Relaxed point defects in LiSr4SiS4 (Pban)

Each is one defect in a periodic cell, named by the atoms that it adds and removes. Nearby atoms may have rearranged, and its site needn't be the most stable one. Unless it was free, the lattice is the bulk crystal's, which may come from another functional.

One S vacancy (Li16S63Si16Sr64), relaxed in r2SCAN:
159
Lattice="-12.0571 0 0 18.0856 12.0358 0 0 0 -29.1726" pbc="T T T"
Si -8.4 1.715 -28.383
Si -2.249 1.827 -28.274
Si -6.755 3.507 -28.314
Si -0.504 3.505 -28.301
Si 2.431 8.499 -28.342
Si 8.379 8.473 -28.341
Si 6.622 10.162 -28.344
Si 12.769 10.223 -28.326
Li 0.573 1.047 -27.831
Li -5.766 1.111 -27.588
Li 2.681 4.105 -27.598
Li -0.071 7.777 -27.58
Li 5.848 7.764 -27.58
Li 9.221 10.913 -27.562
Li 15.468 10.916 -27.59
Li -3.002 4.282 -27.538
Sr -8.856 1.534 -25.154
Sr -0.044 4.468 -25.201
Sr 5.984 4.461 -25.244
S -3.072 4.578 -25.191
S 2.938 4.554 -25.21
S -0.057 7.461 -25.204
S 5.966 7.475 -25.2
Sr 2.978 7.584 -25.23
Sr 9.003 7.592 -25.23
Sr 6.195 10.501 -25.153
S -5.845 1.43 -25.125
Sr -2.883 1.544 -25.119
Sr 12.222 10.498 -25.133
S 9.227 10.605 -25.111
S 15.273 10.622 -25.117
Sr -3.015 4.536 -22.165
S 0 4.509 -22.17
Sr 3.015 4.536 -22.177
S 6.026 4.504 -22.19
Sr 0.002 7.514 -22.167
S 3.014 7.542 -22.185
Sr 6.03 7.513 -22.175
S 9.042 7.542 -22.182
S -8.987 1.53 -22.146
Sr -5.96 1.497 -22.137
S -2.947 1.532 -22.118
Sr 0.061 1.507 -22.09
S 6.11 10.533 -22.143
Sr 9.119 10.549 -22.137
S 12.136 10.516 -22.13
Sr 15.149 10.551 -22.139
Sr -9.011 1.517 -19.117
S -6.001 1.509 -19.118
Sr -2.99 1.517 -19.109
S 0.029 1.511 -19.11
S -3.008 4.527 -19.133
Sr 0.007 4.523 -19.127
S 3.021 4.526 -19.139
Sr 6.035 4.518 -19.139
S 0.007 7.524 -19.134
Sr 3.022 7.531 -19.138
S 6.036 7.523 -19.14
Sr 9.051 7.532 -19.136
Sr 6.061 10.53 -19.117
S 9.076 10.542 -19.117
Sr 12.091 10.532 -19.117
S 15.107 10.54 -19.116
S -9.037 1.512 -16.098
Sr -6.023 1.511 -16.095
S -3.009 1.512 -16.093
Sr 0.006 1.511 -16.09
Sr -3.014 4.522 -16.098
S 0.001 4.52 -16.1
Sr 3.016 4.522 -16.101
S 6.03 4.519 -16.105
Sr 0.002 7.527 -16.099
S 3.016 7.527 -16.104
Sr 6.03 7.525 -16.102
S 9.044 7.528 -16.104
S 6.036 10.535 -16.098
Sr 9.05 10.536 -16.096
S 12.065 10.536 -16.097
Sr 15.079 10.536 -16.095
Sr -9.057 1.509 -13.074
S -6.043 1.511 -13.076
Sr -3.029 1.509 -13.07
S -0.015 1.511 -13.075
S -3.022 4.518 -13.067
Sr -0.008 4.521 -13.066
S 3.006 4.518 -13.069
Sr 6.021 4.52 -13.068
S -0.008 7.527 -13.068
Sr 3.006 7.524 -13.068
S 6.021 7.526 -13.071
Sr 9.035 7.524 -13.068
Sr 6.014 10.535 -13.074
S 9.029 10.533 -13.077
Sr 12.043 10.535 -13.073
S 15.057 10.533 -13.075
S -9.082 1.504 -10.059
Sr -6.067 1.513 -10.053
S -3.054 1.505 -10.052
Sr -0.04 1.514 -10.053
S 5.989 10.537 -10.058
Sr 9.004 10.527 -10.055
S 12.017 10.537 -10.055
Sr 15.032 10.529 -10.052
Sr -3.028 4.512 -10.029
S -0.013 4.524 -10.034
Sr 3.001 4.513 -10.033
S 6.016 4.524 -10.035
Sr -0.013 7.529 -10.032
S 3.001 7.518 -10.036
Sr 6.015 7.528 -10.035
S 9.03 7.516 -10.037
Sr -9.122 1.49 -7.041
S -6.108 1.529 -7.044
Sr -3.094 1.495 -7.025
S -0.082 1.529 -7.046
S -3.018 4.499 -6.979
Sr -0.006 4.534 -6.996
S 3.011 4.499 -6.991
Sr 6.025 4.533 -6.997
S -0.002 7.539 -6.988
Sr 3.01 7.506 -7
S 6.027 7.538 -6.995
Sr 9.04 7.502 -7.001
Sr 5.947 10.546 -7.037
S 8.961 10.507 -7.048
Sr 11.977 10.546 -7.032
S 14.989 10.512 -7.042
S -9.224 1.419 -4.069
Sr 8.884 10.491 -4.051
S 5.842 10.605 -4.055
S -3.192 1.438 -4.029
Sr -6.185 1.541 -4.044
Sr -0.153 1.534 -4.05
Sr 3.051 4.445 -3.953
S 0.063 4.572 -3.964
S 6.084 4.575 -3.959
S 3.077 7.462 -3.972
S 9.109 7.462 -3.973
Sr 6.069 7.584 -3.958
Sr 14.91 10.504 -4.041
S 11.875 10.609 -4.044
Sr -2.973 4.45 -3.92
Sr 0.044 7.588 -3.94
Li -9.307 1.087 -1.638
Li -3.321 1.202 -1.551
Li 0.17 4.272 -1.584
Li 6.091 4.286 -1.575
Li 3.176 7.784 -1.599
Li 9.133 7.752 -1.601
Li 5.694 10.853 -1.601
Li 11.804 10.909 -1.584
Si -6.663 1.821 -0.853
Si -0.65 1.842 -0.854
Si 3.606 3.48 -0.841
Si -2.324 3.597 -0.756
Si 6.64 8.429 -0.839
Si 12.732 8.501 -0.828
Si 8.327 10.192 -0.843
Si 14.458 10.223 -0.833
